Relaxed structures from a DFT study of gaseous Te(OH)(OMe); name: hydroxo(methoxo)tellurium

They can include metastable forms and fragments. An ion may have rearranged or come apart. Learned potentials proposed many of the starting structures.

The neutral form of Te(OH)(OMe) (1 C, 4 H, 2 O and 1 Te atoms, singlet), relaxed in ωB97X-D3(BJ):
8
pbc="F F F"
Te -0.39 1.178 -1.324
O 1.515 0.797 -1.461
H 1.667 0.189 -2.191
C -0.539 -0.425 1.056
O -0.897 -0.399 -0.324
H -0.961 0.43 1.594
H 0.548 -0.421 1.177
H -0.943 -1.35 1.474

The cation of Te(OH)(OMe) (1 C, 4 H, 2 O and 1 Te atoms, charge +1, doublet), relaxed in ωB97X-D3(BJ):
8
pbc="F F F"
Te -0.508 0.571 -1.772
O 1.244 0.757 -1.096
H 1.956 0.905 -1.737
C -0.481 -0.463 0.992
O -1.233 -0.143 -0.221
H -0.08 0.453 1.425
H 0.318 -1.164 0.758
H -1.216 -0.915 1.652

The anion of Te(OH)(OMe) (1 C, 4 H, 2 O and 1 Te atoms, charge -1, doublet), relaxed in ωB97X-D3(BJ):
8
pbc="F F F"
Te 0.655 0.398 -1.108
O 2.306 1.436 -1.989
H 2.458 1.021 -2.843
C -1.087 -0.563 1.215
O -0.797 -0.837 -0.111
H -0.621 0.376 1.566
H -0.737 -1.366 1.891
H -2.177 -0.465 1.379
